Relaxed structures: Ag2ZnIn2S5

In Ag2ZnIn2S5, every In atom was replaced by Al, Sc or Ga. Each began in the structure of Ag2ZnIn2S5, and the atoms and the lattice relaxed within its symmetry.

Ag2ZnIn2S5 (Cm), relaxed in PBEsol (GPAW):
{"group": "Cm", "cell": {"a": 20.797, "b": 3.966, "c": 5.751, "beta": 106.04}, "sites": [["Ag", "2a", 0.2894, 0.5, 0.7975], ["Ag", "2a", 0.5, 0.5, 0.0028], ["In", "2a", 0.1915, 0, 0.2028], ["In", "2a", 0.3975, 0, 0.3936], ["S", "2a", 0.0959, 0, 0.379], ["S", "2a", 0.1852, 0.5, 0.9324], ["S", "2a", 0.2945, 0, 0.5359], ["S", "2a", 0.3942, 0.5, 0.1326], ["S", "2a", 0.4978, 0, 0.7364], ["Zn", "2a", 0.089, 0.5, 0.5911]]}

Ag2ZnAl2S5 (Cm), relaxed in PBEsol (GPAW):
{"group": "Cm", "cell": {"a": 19.947, "b": 3.764, "c": 5.677, "beta": 106.53}, "sites": [["Ag", "2a", 0.0011, 0, 0.0087], ["Ag", "2a", 0.2116, 0, 0.222], ["Al", "2a", 0.1049, 0.5, 0.5989], ["Al", "2a", 0.3054, 0.5, 0.8182], ["S", "2a", 0.0091, 0.5, 0.7278], ["S", "2a", 0.1065, 0, 0.372], ["S", "2a", 0.2048, 0.5, 0.9208], ["S", "2a", 0.3154, 0, 0.5936], ["S", "2a", 0.3961, 0.5, 0.1626], ["Zn", "2a", 0.4102, 0, 0.4096]]}

Ag2ZnSc2S5 (Cm), relaxed in r2SCAN (VASP):
{"group": "Cm", "cell": {"a": 20.967, "b": 4.033, "c": 5.698, "beta": 105.76}, "sites": [["Ag", "2a", 0.2106, 0, 0.221], ["Ag", "2a", 0.4988, 0.5, 0], ["S", "2a", 0.0039, 0.5, 0.7339], ["S", "2a", 0.1051, 0, 0.3539], ["S", "2a", 0.2064, 0.5, 0.9376], ["S", "2a", 0.3161, 0, 0.5737], ["S", "2a", 0.4011, 0.5, 0.1865], ["Sc", "2a", 0.1035, 0.5, 0.5968], ["Sc", "2a", 0.3086, 0.5, 0.8173], ["Zn", "2a", 0.411, 0, 0.4136]]}

Ag2ZnSc2S5 (Cm), relaxed in PBEsol (GPAW):
{"group": "Cm", "cell": {"a": 20.769, "b": 4.005, "c": 5.589, "beta": 105.58}, "sites": [["Ag", "2a", 0, 0, 0.9998], ["Ag", "2a", 0.2106, 0, 0.2237], ["S", "2a", 0.0035, 0.5, 0.7372], ["S", "2a", 0.1049, 0, 0.3525], ["S", "2a", 0.2061, 0.5, 0.9447], ["S", "2a", 0.3157, 0, 0.5701], ["S", "2a", 0.4021, 0.5, 0.1821], ["Sc", "2a", 0.1036, 0.5, 0.5988], ["Sc", "2a", 0.3076, 0.5, 0.8151], ["Zn", "2a", 0.411, 0, 0.4101]]}

Ag2ZnGa2S5 (Cm), relaxed in PBEsol (GPAW):
{"group": "Cm", "cell": {"a": 20.068, "b": 3.787, "c": 5.71, "beta": 106.5}, "sites": [["Ag", "2a", 0.0016, 0, 0.0081], ["Ag", "2a", 0.2115, 0, 0.2227], ["Ga", "2a", 0.1046, 0.5, 0.6003], ["Ga", "2a", 0.3055, 0.5, 0.8187], ["S", "2a", 0.0075, 0.5, 0.7295], ["S", "2a", 0.1065, 0, 0.3659], ["S", "2a", 0.2049, 0.5, 0.9288], ["S", "2a", 0.3151, 0, 0.5862], ["S", "2a", 0.3981, 0.5, 0.1653], ["Zn", "2a", 0.4098, 0, 0.4087]]}

Ag2ZnGa2S5 (Cm), held on the lattice of Ag2ZnIn2S5, relaxed in r2SCAN (VASP):
{"group": "Cm", "cell": {"a": 20.964, "b": 3.984, "c": 5.843, "beta": 106.11}, "sites": [["Ag", "2a", 0.2905, 0.5, 0.8005], ["Ag", "2a", 0.4968, 0.5, 0.9969], ["Ga", "2a", 0.1948, 0, 0.2123], ["Ga", "2a", 0.3949, 0, 0.3904], ["S", "2a", 0.1047, 0, 0.3736], ["S", "2a", 0.1845, 0.5, 0.9689], ["S", "2a", 0.2946, 0, 0.5078], ["S", "2a", 0.3934, 0.5, 0.1653], ["S", "2a", 0.4908, 0, 0.7005], ["Zn", "2a", 0.09, 0.5, 0.5878]]}

Ag2ZnGa2S5 (Cm), held on the lattice of Ag2ZnIn2S5, relaxed in PBEsol (GPAW):
{"group": "Cm", "cell": {"a": 20.797, "b": 3.966, "c": 5.751, "beta": 106.04}, "sites": [["Ag", "2a", 0.0031, 0, 0.0025], ["Ag", "2a", 0.2096, 0, 0.2004], ["Ga", "2a", 0.1049, 0.5, 0.608], ["Ga", "2a", 0.3057, 0.5, 0.7903], ["S", "2a", 0.0079, 0.5, 0.2887], ["S", "2a", 0.1063, 0, 0.8414], ["S", "2a", 0.2055, 0.5, 0.4825], ["S", "2a", 0.3142, 0, 0.0397], ["S", "2a", 0.3981, 0.5, 0.6315], ["Zn", "2a", 0.4097, 0, 0.4108]]}
